Relaxed crystal structures

Mn2ZnGa (P4/mmm), relaxed in PBE:
{"group": "P4/mmm", "cell": {"a": 3.851, "c": 3.611}, "sites": [["Mn", "2e", 0, 0.5, 0.5], ["Zn", "1a", 0, 0, 0], ["Ga", "1c", 0.5, 0.5, 0]]}

Mn2CuGa (P4/mmm), relaxed in r2SCAN:
{"group": "P4/mmm", "cell": {"a": 3.986, "c": 3.451}, "sites": [["Mn", "2e", 0, 0.5, 0.5], ["Cu", "1a", 0, 0, 0], ["Ga", "1c", 0.5, 0.5, 0]]}

Mn4PtGa3 (P4/mmm), relaxed in r2SCAN:
{"group": "P4/mmm", "cell": {"a": 5.55, "c": 3.744}, "sites": [["Mn", "4k", 0.2494, 0.2494, 0.5], ["Pt", "1a", 0, 0, 0], ["Ga", "1c", 0.5, 0.5, 0], ["Ga", "2f", 0, 0.5, 0]]}

Mn5Ga3 (P4/mmm), relaxed in r2SCAN:
{"group": "P4/mmm", "cell": {"a": 5.526, "c": 3.794}, "sites": [["Mn", "4k", 0.2515, 0.2515, 0.5], ["Mn", "1a", 0, 0, 0], ["Ga", "1c", 0.5, 0.5, 0], ["Ga", "2f", 0, 0.5, 0]]}

Mn4Zn3Ga (P4/mmm), relaxed in r2SCAN:
{"group": "P4/mmm", "cell": {"a": 5.635, "c": 3.554}, "sites": [["Mn", "4k", 0.2508, 0.2508, 0.5], ["Ga", "1a", 0, 0, 0], ["Zn", "1c", 0.5, 0.5, 0], ["Zn", "2f", 0, 0.5, 0]]}
